Relaxed structures from a DFT study of the Σ89 (994)[1-10] symmetric tilt grain boundary in bcc W

They can include metastable forms and reference structures, such as a clean host or a free molecule. Learned potentials proposed many of the starting structures, and made any amorphous part.

One form of the boundary (W212), relaxed in r2SCAN:
212
Lattice="8.9633 0 0 -2.2408 14.9481 0 0 0 25.7262" pbc="T T T"
W 3.359 7.75 0.024
W 5.599 14.474 0.24
W 1.109 14.488 0.256
W 1.12 6.249 0.43
W 5.598 6.247 0.429
W -1.124 13.001 0.741
W 3.353 12.977 0.706
W 3.356 4.742 0.895
W 7.84 4.715 0.853
W 1.11 11.467 1.224
W 5.605 11.466 1.221
W 1.123 3.177 1.373
W 5.583 3.184 1.351
W -1.123 9.978 1.667
W 3.36 9.959 1.674
W 3.342 1.689 1.869
W 7.846 1.667 1.852
W 1.121 8.473 2.111
W 5.598 8.473 2.113
W 5.592 0.207 2.409
W 1.114 0.2 2.564
W 7.84 6.914 2.573
W 3.363 6.897 2.721
W 5.552 13.641 2.846
W 1.065 5.387 2.943
W 5.654 5.383 2.944
W 1.155 13.649 2.851
W 3.359 12.078 3.286
W 7.809 3.75 3.361
W -1.124 12.129 3.369
W 3.375 3.823 3.457
W 1.092 10.734 4.013
W 5.631 10.731 4.009
W 5.573 2.467 4.065
W 1.133 2.555 4.122
W -1.118 9.265 4.206
W 3.365 9.267 4.25
W 7.737 0.867 4.534
W 3.435 0.897 4.551
W 1.014 7.537 4.587
W 5.726 7.527 4.594
W 3.335 13.859 5.084
W 7.901 5.408 5.171
W 2.047 5.243 5.365
W 4.729 5.22 5.38
W 0.212 13.499 5.369
W 6.534 13.497 5.367
W 1.108 0.896 6.14
W 3.373 7.545 6.098
W -1.115 7.676 6.242
W 5.601 1.062 6.339
W 3.346 2.701 6.545
W 1.131 9.305 6.469
W 5.603 9.307 6.47
W 7.859 2.536 6.632
W -1.118 10.896 6.582
W 3.367 10.749 6.691
W 1.05 3.887 7.264
W 5.679 3.896 7.308
W 1.187 12.169 7.354
W 5.546 12.171 7.359
W 3.365 5.462 7.767
W 7.847 5.478 7.801
W -1.12 13.711 7.835
W 3.368 13.727 7.846
W 1.137 6.99 8.075
W 5.595 6.991 8.078
W 3.348 0.294 8.191
W 7.855 0.279 8.232
W -1.117 8.594 8.649
W 3.365 8.555 8.585
W 1.131 1.77 8.815
W 5.601 1.798 8.883
W 1.123 10.063 9.024
W 5.606 10.064 9.027
W 3.355 3.279 9.325
W 7.856 3.278 9.358
W -1.115 11.56 9.468
W 3.363 11.555 9.486
W 1.129 4.832 9.832
W 5.602 4.837 9.847
W 1.124 13.087 9.963
W 5.607 13.08 9.974
W 3.365 6.345 10.296
W 7.847 6.341 10.294
W -1.115 14.577 10.452
W 3.365 14.571 10.451
W 1.13 7.856 10.707
W 5.599 7.858 10.712
W 3.363 1.123 10.952
W 7.851 1.12 10.962
W -1.118 9.382 11.17
W 3.364 9.379 11.167
W 1.125 2.632 11.453
W 5.606 2.632 11.46
W 1.128 10.899 11.623
W 5.602 10.897 11.627
W 7.849 4.141 11.946
W 3.363 4.152 11.946
W -1.117 12.419 12.101
W 3.369 12.407 12.108
W 1.124 5.667 12.406
W 5.604 5.666 12.409
W 1.128 13.917 12.593
W 5.606 13.917 12.614
W 3.363 7.198 12.887
W 7.845 7.186 12.858
W 1.123 0.474 13.103
W 5.613 0.461 13.119
W 1.125 8.701 13.292
W 5.602 8.699 13.293
W 7.846 1.947 13.604
W 3.369 1.971 13.569
W -1.118 10.233 13.716
W 3.366 10.206 13.758
W 1.117 3.482 14.084
W 5.612 3.481 14.088
W 1.14 11.764 14.214
W 5.599 11.771 14.236
W 3.363 4.989 14.537
W 7.845 4.97 14.53
W -1.124 13.281 14.715
W 3.38 13.26 14.732
W 1.124 6.476 14.976
W 5.602 6.475 14.974
W 1.131 14.741 15.272
W -1.117 8.034 15.436
W 5.609 14.748 15.427
W 3.359 8.051 15.584
W 1.171 1.308 15.709
W 5.567 1.299 15.714
W 1.069 9.565 15.807
W 5.657 9.562 15.806
W 3.364 2.87 16.149
W 7.847 2.819 16.232
W -1.086 11.199 16.224
W 3.348 11.125 16.32
W 1.091 4.217 16.872
W 5.63 4.214 16.876
W 1.149 12.481 16.928
W 5.589 12.393 16.985
W 3.358 5.681 17.113
W 7.84 5.683 17.069
W -1.014 14.081 17.397
W 3.287 14.051 17.414
W 0.997 7.421 17.457
W 5.708 7.411 17.45
W 3.388 1.089 17.947
W -1.178 9.54 18.034
W 6.51 1.449 18.232
W 0.188 1.451 18.23
W 1.993 9.728 18.243
W 4.675 9.705 18.228
W 3.349 7.403 18.962
W 5.615 14.052 19.003
W 7.837 7.272 19.105
W 1.122 13.886 19.202
W 1.119 5.641 19.333
W 5.592 5.643 19.332
W 7.84 4.052 19.446
W 3.377 12.247 19.408
W -1.137 12.413 19.495
W 3.355 4.199 19.554
W 5.672 11.061 20.127
W 1.176 2.777 20.222
W 5.535 2.779 20.218
W 1.043 11.052 20.171
W 3.358 9.486 20.63
W 3.354 1.221 20.709
W 7.843 1.237 20.698
W -1.125 9.47 20.664
W 1.128 7.957 20.941
W 5.585 7.958 20.938
W -1.133 14.669 21.095
W 3.375 14.654 21.054
W 3.357 6.393 21.449
W 7.839 6.354 21.513
W 1.122 13.15 21.746
W 5.592 13.178 21.678
W 1.117 4.884 21.891
W 5.6 4.885 21.887
W -1.133 11.67 22.222
W 3.368 11.669 22.188
W 3.359 3.394 22.35
W 7.838 3.388 22.331
W 1.12 10.112 22.71
W 5.594 10.117 22.695
W 1.115 1.868 22.837
W 5.599 1.861 22.826
W -1.124 8.607 23.157
W 3.357 8.604 23.159
W 3.357 0.377 23.314
W 7.838 0.371 23.315
W 1.123 7.091 23.575
W 5.593 7.092 23.57
W -1.128 13.828 23.825
W 3.36 13.825 23.815
W 3.358 5.569 24.03
W 7.84 5.566 24.033
W 1.116 12.316 24.323
W 5.597 12.316 24.316
W 5.594 4.05 24.486
W 1.12 4.051 24.49
W -1.126 10.808 24.809
W 3.359 10.796 24.809
W 3.354 2.541 24.971
W 7.839 2.529 24.964
W 1.119 9.282 25.272
W 5.598 9.281 25.269
W 1.116 1.031 25.477
W 5.595 1.031 25.456
W -1.123 7.762 25.721

One form of the boundary (W212), relaxed in r2SCAN:
212
Lattice="8.9633 0 0 -2.2408 14.9481 0 0 0 25.7168" pbc="T T T"
W 1.116 12.368 0.023
W 5.608 12.37 0.026
W 1.116 4.102 0.204
W 5.609 4.111 0.205
W -1.122 10.857 0.517
W 3.364 10.862 0.52
W 3.357 2.58 0.673
W 7.847 2.59 0.684
W 1.12 9.342 0.984
W 5.604 9.346 0.978
W 1.116 1.074 1.172
W 5.607 1.079 1.187
W 3.36 7.822 1.429
W -1.117 7.813 1.46
W 1.118 14.519 1.674
W 5.604 14.535 1.686
W 1.12 6.302 1.863
W 5.607 6.309 1.867
W -1.125 13.046 2.165
W 3.366 13.046 2.17
W 3.364 4.777 2.274
W 7.844 4.794 2.33
W 1.119 11.519 2.648
W 5.604 11.525 2.677
W 1.1 3.231 2.791
W 5.621 3.233 2.795
W -1.129 10.02 3.123
W 3.371 10.03 3.118
W 3.359 1.731 3.246
W 7.844 1.735 3.321
W 5.606 8.532 3.542
W 1.117 8.525 3.551
W 1.104 0.249 3.924
W 5.617 0.255 3.94
W 3.361 6.966 4.009
W 7.851 6.946 4.154
W 1.117 13.684 4.278
W 5.603 13.689 4.308
W 1.175 5.428 4.375
W 5.554 5.431 4.374
W 3.357 3.793 4.746
W -1.056 12.14 4.79
W 3.296 12.158 4.79
W 7.847 3.876 4.897
W 1.128 10.716 5.436
W 1.084 2.577 5.536
W 5.637 2.591 5.542
W 5.596 10.865 5.547
W -1.135 9.284 5.675
W 3.376 9.29 5.655
W 3.355 0.989 5.845
W 7.847 0.917 6.018
W 1.244 7.538 6.022
W 5.494 7.56 6.005
W 3.394 5.38 6.599
W 0.23 5.244 6.821
W 6.493 5.251 6.817
W 4.288 13.51 6.771
W 6.931 13.504 6.769
W 1.125 13.723 7.014
W -1.119 7.549 7.53
W 1.238 0.87 7.59
W 5.482 0.872 7.583
W 3.364 7.646 7.655
W 7.842 2.695 7.944
W 1.106 9.294 7.897
W 5.615 9.287 7.92
W 3.36 2.481 8.074
W -1.14 10.768 8.108
W 3.381 10.785 8.108
W 1.204 3.834 8.694
W 5.516 3.838 8.69
W 5.603 12.149 8.769
W 1.117 12.083 8.9
W 3.357 5.432 9.224
W 7.843 5.423 9.197
W -1.076 13.671 9.285
W 3.316 13.675 9.281
W 7.841 0.24 9.544
W 1.11 6.943 9.512
W 5.609 6.941 9.511
W 3.36 0.238 9.717
W -1.123 8.507 10.024
W 3.361 8.532 10.081
W 5.619 1.725 10.246
W 1.102 1.723 10.251
W 1.113 9.997 10.484
W 5.606 10.011 10.473
W 7.841 3.222 10.74
W 3.361 3.227 10.788
W -1.137 11.499 10.925
W 3.375 11.505 10.923
W 1.114 4.772 11.261
W 5.605 4.778 11.259
W 1.12 13.019 11.44
W 5.602 13.045 11.387
W 3.361 6.282 11.724
W 7.839 6.289 11.728
W -1.125 14.527 11.881
W 3.366 14.53 11.874
W 1.112 7.788 12.147
W 5.609 7.8 12.139
W 3.361 1.077 12.394
W 7.843 1.075 12.371
W -1.121 9.32 12.608
W 3.359 9.32 12.6
W 1.114 2.578 12.884
W 5.607 2.58 12.881
W 1.113 10.837 13.063
W 5.606 10.846 13.062
W 3.359 4.086 13.378
W 7.844 4.091 13.375
W -1.124 12.358 13.542
W 3.365 12.368 13.532
W 1.119 5.603 13.837
W 5.602 5.606 13.842
W 1.115 13.869 14.045
W 5.607 13.874 14.03
W 3.363 7.126 14.288
W 7.84 7.135 14.319
W 1.118 0.413 14.544
W 5.604 0.429 14.532
W 1.115 8.639 14.725
W 5.603 8.646 14.722
W 3.356 1.902 15.028
W 7.848 1.902 15.023
W 3.358 10.171 15.132
W -1.122 10.154 15.188
W 1.118 3.424 15.535
W 5.603 3.429 15.507
W 5.622 11.717 15.65
W 1.101 11.715 15.653
W 3.352 4.918 15.977
W 7.851 4.928 15.982
W 3.363 13.217 16.105
W -1.122 13.213 16.179
W 1.116 6.416 16.401
W 5.606 6.423 16.409
W 1.105 14.693 16.798
W 5.618 14.699 16.782
W 3.362 7.983 16.868
W -1.129 8.002 17.012
W 5.605 1.264 17.137
W 1.12 1.259 17.166
W 1.168 9.517 17.232
W 5.547 9.52 17.233
W 3.427 2.79 17.648
W 7.779 2.808 17.649
W 3.366 11.156 17.605
W -1.124 11.072 17.755
W 5.595 4.232 18.294
W 1.126 4.084 18.406
W 1.086 12.357 18.4
W 5.639 12.371 18.395
W 3.346 5.658 18.514
W 7.857 5.665 18.533
W 3.367 13.959 18.703
W 1.228 7.388 18.863
W 5.479 7.41 18.881
W -1.124 14.031 18.877
W 3.328 9.568 19.457
W -0.208 1.445 19.628
W 2.435 1.438 19.629
W 0.23 9.697 19.675
W 6.493 9.704 19.68
W 5.597 1.225 19.872
W 7.842 7.399 20.388
W 1.241 14.076 20.441
W 5.485 14.078 20.449
W 3.358 7.302 20.514
W 1.107 5.661 20.779
W 5.616 5.655 20.755
W -1.12 12.253 20.803
W 3.362 12.467 20.932
W 3.341 4.163 20.967
W 7.863 4.18 20.966
W 1.206 11.11 21.549
W 1.12 2.799 21.627
W 5.519 11.114 21.553
W 5.605 2.865 21.759
W 3.406 1.273 22.14
W 7.799 1.277 22.143
W -1.12 9.525 22.055
W 3.366 9.516 22.082
W 1.113 8.007 22.369
W 5.612 8.005 22.37
W -1.119 14.708 22.403
W 3.363 14.71 22.575
W 3.361 6.416 22.94
W 7.845 6.442 22.883
W 1.103 13.224 23.104
W 5.62 13.225 23.109
W 1.116 4.937 23.332
W 5.609 4.951 23.343
W -1.118 11.726 23.599
W 3.362 11.721 23.646
W 3.347 3.443 23.782
W 7.859 3.449 23.783
W 1.117 10.17 24.117
W 5.608 10.176 24.119
W 1.12 1.903 24.245
W 5.602 1.929 24.298
W -1.117 8.659 24.587
W 3.361 8.666 24.582
W 3.356 0.418 24.732
W 7.848 0.421 24.74
W 1.114 7.148 24.997
W 5.611 7.16 25.005
W -1.121 13.873 25.229
W 3.362 13.871 25.253
W 3.364 5.628 25.459
W 7.843 5.628 25.466

One form of the boundary (W214), relaxed in r2SCAN:
214
Lattice="8.9633 0 0 -2.2408 14.9481 0 0 0 26.0344" pbc="T T T"
W -1.121 7.724 0.033
W 3.362 7.718 0.054
W 5.602 14.45 0.26
W 1.12 14.452 0.26
W 1.125 6.216 0.515
W 5.598 6.215 0.514
W -1.12 12.94 0.716
W 3.361 12.939 0.714
W 3.361 4.705 0.989
W 7.843 4.681 0.987
W 1.12 11.433 1.203
W 5.603 11.431 1.203
W 1.119 3.162 1.482
W 5.603 3.162 1.482
W -1.121 9.923 1.67
W 3.361 9.918 1.673
W 3.362 1.663 1.926
W 7.842 1.674 1.949
W 1.131 8.404 2.139
W 5.591 8.405 2.14
W 1.119 0.181 2.404
W 5.602 0.183 2.4
W 7.842 6.893 2.63
W 3.361 6.86 2.764
W 1.12 13.604 2.858
W 5.602 13.604 2.853
W 1.074 5.372 3.069
W 5.647 5.373 3.069
W -1.121 12.085 3.338
W 3.361 12.088 3.334
W 3.362 3.789 3.589
W 7.843 3.803 3.618
W 1.111 10.611 3.847
W 5.61 10.61 3.846
W 1.139 2.379 4.154
W 5.583 2.38 4.157
W -1.121 9.145 4.221
W 3.36 9.184 4.252
W 3.361 0.829 4.598
W 7.843 0.821 4.603
W 1.06 7.62 4.758
W 5.658 7.62 4.759
W -1.123 14.18 4.929
W 3.363 14.185 4.925
W 7.841 5.811 5.253
W 1.124 12.802 5.436
W 5.599 12.798 5.433
W 2.031 5.253 5.499
W 4.69 5.253 5.499
W -1.119 11.233 6.099
W 3.359 11.239 6.069
W 3.36 7.622 6.284
W 1.129 1.158 6.532
W 5.593 1.154 6.537
W -1.122 8.009 6.518
W 1.14 9.674 6.497
W 5.58 9.673 6.498
W 7.842 2.586 6.727
W 3.361 2.703 6.669
W 1.047 3.981 7.46
W 5.675 3.981 7.461
W 1.109 12.119 7.839
W 5.611 12.121 7.838
W 3.361 5.501 7.905
W 7.841 5.571 7.913
W -1.119 13.692 7.914
W 3.359 13.682 7.905
W 1.127 7.086 8.155
W 5.595 7.087 8.154
W 3.36 0.324 8.404
W 7.842 0.311 8.416
W 3.361 8.583 8.77
W -1.12 8.656 8.907
W 1.122 1.832 9.034
W 5.598 1.83 9.033
W 1.14 10.04 9.327
W 5.583 10.04 9.326
W 3.361 3.342 9.488
W 7.843 3.34 9.509
W -1.119 11.57 9.718
W 3.36 11.561 9.707
W 1.12 4.892 9.985
W 5.601 4.892 9.985
W 1.121 13.121 10.22
W 5.6 13.12 10.221
W 3.362 6.402 10.436
W 7.842 6.393 10.44
W -1.119 14.601 10.62
W 3.359 14.596 10.619
W 1.132 7.887 10.915
W 5.59 7.886 10.916
W 3.361 1.162 11.114
W 7.842 1.162 11.112
W -1.12 9.411 11.427
W 3.361 9.404 11.403
W 1.122 2.672 11.611
W 5.6 2.671 11.611
W 1.125 10.92 11.894
W 5.597 10.919 11.893
W 3.361 4.192 12.098
W 7.842 4.191 12.1
W -1.121 12.437 12.344
W 3.362 12.428 12.34
W 1.123 5.71 12.567
W 5.6 5.71 12.567
W 1.118 13.94 12.789
W 5.604 13.937 12.79
W 3.361 7.23 13.071
W 7.843 7.224 13.05
W 1.12 0.498 13.278
W 5.602 0.496 13.277
W 1.125 8.733 13.532
W 5.597 8.732 13.532
W 3.362 2.009 13.732
W 7.843 2.008 13.733
W 3.361 10.243 14.006
W -1.12 10.267 14.004
W 1.12 3.517 14.22
W 5.602 3.515 14.22
W 1.12 11.786 14.5
W 5.603 11.786 14.499
W 3.361 5.03 14.69
W 7.843 5.026 14.687
W 3.361 13.285 14.943
W -1.119 13.274 14.967
W 1.132 6.543 15.157
W 5.592 6.544 15.156
W 1.12 14.765 15.417
W 5.603 14.767 15.421
W -1.12 8.055 15.647
W 3.362 8.088 15.781
W 1.12 1.344 15.87
W 5.602 1.344 15.875
W 1.075 9.575 16.087
W 5.648 9.576 16.087
W 3.361 2.86 16.351
W 7.843 2.863 16.355
W -1.12 11.145 16.635
W 3.36 11.159 16.606
W 1.113 4.338 16.863
W 5.611 4.337 16.864
W 7.844 5.804 17.238
W 1.14 12.568 17.174
W 5.583 12.569 17.171
W 3.363 5.764 17.27
W -1.12 14.127 17.62
W 3.361 14.119 17.615
W 1.064 7.328 17.776
W 5.662 7.328 17.776
W 3.359 0.763 17.942
W 7.846 0.768 17.946
W -1.119 9.137 18.271
W 1.124 2.15 18.45
W 5.599 2.146 18.453
W 2.032 9.696 18.517
W 4.691 9.695 18.516
W 3.364 3.709 19.087
W 7.841 3.715 19.116
W 3.363 7.326 19.301
W 1.143 5.275 19.516
W 5.582 5.274 19.514
W 7.844 6.939 19.536
W 5.593 13.79 19.549
W 1.129 13.794 19.554
W 3.361 12.245 19.686
W -1.12 12.363 19.745
W 1.048 10.967 20.478
W 5.675 10.967 20.477
W 3.364 1.266 20.922
W 7.842 1.256 20.932
W 1.112 2.827 20.856
W 5.613 2.829 20.857
W -1.119 9.378 20.93
W 3.362 9.447 20.922
W 1.128 7.861 21.171
W 5.596 7.862 21.172
W -1.12 14.637 21.433
W 3.362 14.624 21.421
W 3.361 6.365 21.787
W 7.843 6.292 21.925
W 1.125 13.118 22.05
W 5.6 13.116 22.051
W 1.14 4.908 22.343
W 5.583 4.908 22.344
W -1.12 11.608 22.527
W 3.362 11.606 22.505
W 3.363 3.387 22.724
W 7.842 3.378 22.736
W 1.121 10.056 23.003
W 5.603 10.056 23.002
W 1.122 1.828 23.238
W 5.601 1.827 23.237
W 3.361 8.546 23.453
W -1.12 8.555 23.457
W 7.842 0.347 23.637
W 3.363 0.352 23.637
W 1.133 7.062 23.933
W 5.591 7.062 23.932
W -1.119 13.786 24.129
W 3.361 13.786 24.131
W 3.362 5.544 24.42
W 7.843 5.537 24.444
W 1.122 12.277 24.628
W 5.6 12.277 24.628
W 1.125 4.029 24.911
W 5.597 4.028 24.912
W -1.12 10.757 25.117
W 3.362 10.756 25.115
W 3.361 2.52 25.357
W 7.843 2.511 25.361
W 1.122 9.238 25.584
W 5.599 9.238 25.584
W 1.118 1.011 25.807
W 5.605 1.008 25.806

One form of the boundary (W102), relaxed in r2SCAN:
102
Lattice="4.4816 0 0 2.2408 14.9481 0 0 0 24.8766" pbc="T T T"
W 2.241 1.379 0.268
W 4.482 8.083 0.428
W 2.241 14.814 0.732
W 2.241 6.564 0.952
W 4.482 13.3 1.159
W 4.482 5.055 1.444
W 2.241 11.783 1.576
W 2.241 3.549 1.958
W 4.482 10.276 2.042
W 4.482 2.045 2.427
W 2.241 8.74 2.546
W 2.241 0.54 2.921
W 4.482 7.238 3.055
W 2.241 13.993 3.287
W 2.241 5.732 3.629
W 4.482 12.433 3.738
W 4.482 4.238 4.1
W 2.241 10.922 4.137
W 2.241 2.751 4.513
W 4.482 9.5 4.537
W 4.482 1.192 5.153
W 2.241 7.917 5.236
W 4.482 6.397 5.592
W 2.241 12.966 5.644
W 4.482 14.532 5.56
W 2.241 2.029 6.912
W 4.482 8.815 6.902
W 2.241 10.367 6.94
W 4.482 3.598 6.953
W 4.482 11.948 7.301
W 2.241 5.144 7.418
W 2.241 13.468 8.054
W 4.482 6.592 8.201
W 4.482 14.908 8.459
W 2.241 8.18 8.664
W 4.482 1.461 8.818
W 4.482 9.764 9.218
W 2.241 3.024 9.298
W 2.241 11.248 9.583
W 4.482 4.476 9.727
W 4.482 12.737 10.093
W 2.241 6.006 10.23
W 2.241 14.244 10.568
W 4.482 7.511 10.777
W 2.241 0.805 11.02
W 2.241 9.041 11.265
W 4.482 2.311 11.435
W 4.482 10.562 11.754
W 2.241 3.826 11.884
W 2.241 12.066 12.246
W 4.482 5.344 12.371
W 4.482 13.569 12.706
W 2.241 6.865 12.867
W 4.482 0.134 13.171
W 4.482 8.384 13.39
W 2.241 1.648 13.598
W 2.241 9.894 13.883
W 4.482 3.165 14.014
W 4.482 11.399 14.396
W 2.241 4.672 14.48
W 2.241 12.903 14.866
W 4.482 6.208 14.984
W 4.482 14.408 15.359
W 2.241 7.71 15.494
W 4.482 0.956 15.726
W 4.482 9.216 16.067
W 2.241 2.515 16.176
W 2.241 10.71 16.539
W 4.482 4.026 16.575
W 2.241 5.448 16.976
W 4.482 12.197 16.951
W 2.241 13.756 17.591
W 4.482 7.031 17.675
W 2.241 0.416 17.999
W 2.241 8.552 18.03
W 4.482 1.982 18.082
W 2.241 6.133 19.34
W 4.482 12.919 19.35
W 4.482 4.581 19.379
W 2.241 11.35 19.391
W 2.241 3 19.739
W 4.482 9.804 19.857
W 4.482 1.48 20.492
W 2.241 8.356 20.639
W 2.241 0.04 20.897
W 4.482 6.768 21.102
W 2.241 13.487 21.256
W 2.241 5.184 21.656
W 4.482 11.924 21.737
W 4.482 3.7 22.022
W 2.241 10.472 22.165
W 2.241 2.212 22.531
W 4.482 8.942 22.668
W 4.482 0.704 23.006
W 2.241 7.437 23.216
W 4.482 14.144 23.458
W 4.482 5.907 23.704
W 2.241 12.637 23.873
W 2.241 4.386 24.193
W 4.482 11.122 24.322
W 4.482 2.882 24.684
W 2.241 9.604 24.809

One form of the boundary (W106), relaxed in r2SCAN:
106
Lattice="4.4816 0 0 2.2408 14.9481 0 0 0 25.8734" pbc="T T T"
W 3.361 8.565 0.003
W 3.361 0.329 0.201
W 1.12 7.075 0.463
W 3.361 13.766 0.707
W 3.361 5.577 0.887
W 5.602 12.235 1.201
W 1.12 4.058 1.358
W 3.361 10.73 1.687
W 3.361 2.512 1.794
W 5.602 9.234 2.206
W 1.12 0.997 2.332
W 3.361 7.747 2.655
W 5.602 14.404 2.833
W 1.12 6.307 3.109
W 3.361 12.969 3.268
W 3.361 4.801 3.36
W 1.12 3.162 3.904
W 5.602 11.352 3.862
W 3.361 1.577 4.318
W 3.361 9.795 4.271
W 1.12 0.186 5.116
W 3.361 3.798 5.607
W 1.12 5.333 5.603
W 3.361 12.075 5.625
W 5.602 13.638 5.594
W 3.361 6.935 5.677
W 5.602 8.375 6.311
W 3.361 1.559 6.929
W 3.361 9.835 6.978
W 1.12 3.128 7.313
W 5.602 11.399 7.395
W 3.361 4.77 7.87
W 3.361 12.961 7.981
W 1.12 6.27 8.12
W 5.602 14.411 8.409
W 3.361 7.723 8.571
W 1.12 0.983 8.871
W 5.602 9.225 9.043
W 3.361 2.5 9.436
W 3.361 10.731 9.561
W 1.12 4.031 9.875
W 5.602 12.232 10.049
W 3.361 5.562 10.341
W 3.361 13.759 10.534
W 1.12 7.06 10.767
W 3.361 0.325 11.032
W 3.361 8.551 11.225
W 1.12 1.849 11.524
W 5.602 10.053 11.687
W 3.361 3.369 12.007
W 3.361 11.573 12.171
W 1.12 4.879 12.485
W 5.602 13.094 12.653
W 3.361 6.383 12.94
W 3.361 14.619 13.137
W 5.602 7.873 13.4
W 3.361 1.182 13.644
W 3.361 9.371 13.823
W 1.12 2.713 14.138
W 5.602 10.891 14.294
W 3.361 4.218 14.624
W 3.361 12.436 14.731
W 1.12 5.715 15.143
W 5.602 13.951 15.269
W 3.361 7.201 15.592
W 1.12 0.545 15.769
W 5.602 8.642 16.046
W 3.361 1.979 16.204
W 3.361 10.147 16.297
W 1.12 3.596 16.798
W 5.602 11.786 16.84
W 3.361 5.153 17.207
W 3.361 13.371 17.255
W 5.602 14.762 18.053
W 1.12 1.31 18.531
W 5.602 9.615 18.54
W 3.361 11.15 18.543
W 3.361 2.873 18.562
W 3.361 8.013 18.614
W 1.12 6.573 19.248
W 3.361 5.113 19.914
W 3.361 13.389 19.866
W 1.12 3.549 20.332
W 5.602 11.82 20.25
W 3.361 10.178 20.806
W 3.361 1.987 20.918
W 5.602 8.678 21.056
W 1.12 0.537 21.346
W 3.361 7.225 21.508
W 5.602 13.965 21.807
W 1.12 5.723 21.98
W 3.361 12.448 22.373
W 3.361 4.218 22.498
W 5.602 10.917 22.812
W 1.12 2.716 22.986
W 3.361 9.386 23.278
W 3.361 1.189 23.471
W 5.602 7.888 23.704
W 3.361 14.623 23.969
W 3.361 6.397 24.162
W 5.602 13.099 24.461
W 1.12 4.895 24.623
W 3.361 11.579 24.943
W 3.361 3.375 25.108
W 5.602 10.069 25.422
W 1.12 1.855 25.589

One form of the boundary (W106), relaxed in r2SCAN:
106
Lattice="4.4816 0 0 2.2408 14.9481 0 0 0 25.8187" pbc="T T T"
W 1.12 5.14 0.273
W 3.361 11.888 0.431
W 3.361 3.635 0.765
W 5.602 10.378 0.911
W 1.12 2.13 1.247
W 3.361 8.851 1.387
W 3.361 0.623 1.706
W 1.12 7.327 1.896
W 3.361 14.064 2.172
W 3.361 5.81 2.397
W 5.602 12.555 2.593
W 1.12 4.298 2.898
W 3.361 11.039 3.026
W 3.361 2.797 3.399
W 5.602 9.533 3.49
W 1.12 1.289 3.879
W 3.361 7.987 4.004
W 5.602 14.736 4.354
W 1.12 6.487 4.502
W 3.361 13.243 4.722
W 3.361 4.978 5.086
W 5.602 11.688 5.194
W 1.12 3.487 5.546
W 3.361 10.175 5.586
W 3.361 1.999 5.962
W 5.602 8.754 5.987
W 1.12 0.443 6.577
W 3.361 7.171 6.676
W 1.12 5.646 7.038
W 5.602 13.788 7.007
W 3.361 12.229 7.083
W 5.602 8.054 8.346
W 3.361 1.272 8.363
W 1.12 2.83 8.399
W 3.361 9.614 8.377
W 5.602 11.194 8.743
W 3.361 4.379 8.879
W 3.361 12.716 9.495
W 1.12 5.823 9.645
W 5.602 14.153 9.91
W 3.361 7.422 10.091
W 1.12 0.706 10.263
W 5.602 9.009 10.656
W 3.361 2.261 10.756
W 3.361 10.492 11.022
W 1.12 3.71 11.182
W 5.602 11.98 11.521
W 3.361 5.241 11.67
W 3.361 13.493 12.022
W 1.12 6.75 12.211
W 3.361 0.05 12.471
W 3.361 8.28 12.693
W 1.12 1.555 12.905
W 5.602 9.808 13.183
W 3.361 3.06 13.341
W 3.361 11.313 13.675
W 1.12 4.57 13.821
W 5.602 12.818 14.157
W 3.361 6.097 14.297
W 3.361 14.325 14.615
W 5.602 7.621 14.805
W 3.361 0.885 15.081
W 3.361 9.138 15.306
W 1.12 2.393 15.502
W 5.602 10.65 15.808
W 3.361 3.909 15.936
W 3.361 12.151 16.308
W 1.12 5.415 16.4
W 5.602 13.659 16.788
W 3.361 6.961 16.914
W 1.12 0.212 17.263
W 5.602 8.461 17.411
W 3.361 1.705 17.631
W 3.361 9.97 17.996
W 1.12 3.26 18.104
W 3.361 4.773 18.496
W 5.602 11.461 18.456
W 1.12 6.194 18.896
W 3.361 12.95 18.872
W 5.602 14.505 19.486
W 3.361 7.777 19.585
W 1.12 1.16 19.917
W 5.602 9.302 19.947
W 3.361 2.719 19.993
W 3.361 5.334 21.286
W 1.12 6.894 21.255
W 5.602 12.118 21.308
W 3.361 13.676 21.273
W 1.12 3.754 21.653
W 3.361 10.569 21.789
W 3.361 2.232 22.405
W 5.602 9.125 22.554
W 1.12 0.795 22.819
W 3.361 7.527 23.001
W 5.602 14.242 23.173
W 1.12 5.94 23.565
W 3.361 12.687 23.666
W 3.361 4.456 23.931
W 5.602 11.238 24.091
W 1.12 2.968 24.431
W 3.361 9.707 24.579
W 3.361 1.455 24.932
W 5.602 8.198 25.12
W 3.361 14.898 25.38
W 3.361 6.668 25.603
W 5.602 13.394 25.814
